Relaxed crystal structures

Na2AlBO4 (Pc), relaxed in r2SCAN:
{"group": "Pn", "cell": {"a": 6.853, "b": 4.958, "c": 4.897, "beta": 90.12}, "sites": [["B", "2a", 0.125, 0.8005, 0], ["Al", "2a", 0.3746, 0.3006, -0.0032], ["Na", "2a", 0.1238, 0.1971, 0.4753], ["Na", "2a", 0.3773, 0.7163, 0.4792], ["O", "2a", 0.0789, 0.7675, 0.2952], ["O", "2a", 0.1732, 0.0894, 0.9424], ["O", "2a", 0.949, 0.7257, 0.8397], ["O", "2a", 0.2998, 0.6343, 0.9323]]}

Na2BeB2O5 (C2/c), relaxed in PBEsol:
{"group": "C2/c", "cell": {"a": 5.805, "b": 8.143, "c": 8.96, "beta": 99.67}, "sites": [["Be", "4e", 0, 0.7102, 0.25], ["O", "4e", 0, 0.0746, 0.25], ["O", "8f", 0.8448, 0.828, 0.3419], ["O", "8f", 0.6677, 0.0893, 0.3707], ["B", "8f", 0.8344, 0.9934, 0.3226], ["Na", "8f", 0.4863, 0.8055, 0.4264]]}

Na2BeB2O5 (Fdd2), relaxed in r2SCAN:
{"group": "Fdd2", "cell": {"a": 5.701, "b": 19.166, "c": 8.284}, "sites": [["Be", "8a", 0, 0, 0], ["O", "8a", 0, 0, 0.361], ["O", "16b", 0.8047, 0.0356, 0.119], ["O", "16b", 0.6342, 0.0568, 0.3779], ["B", "16b", 0.8099, 0.0315, 0.2814], ["Na", "16b", 0.42, 0.0736, 0.0957]]}

Na4Be2O(BO3)2 (C2), relaxed in r2SCAN:
{"group": "C2", "cell": {"a": 8.039, "b": 4.778, "c": 8.001, "beta": 104.51}, "sites": [["Be", "4c", 0.0832, 0, 0.196], ["B", "4c", 0.4521, 0.988, 0.2776], ["O", "2a", 0, 0.0559, 0], ["O", "4c", 0.2857, 0.8898, 0.2269], ["O", "4c", 0.0864, 0.2981, 0.3112], ["O", "4c", 0.9845, 0.7708, 0.2928], ["Na", "4c", 0.2311, 0.4357, 0.0867], ["Na", "4c", 0.3262, 0.5339, 0.4419]]}
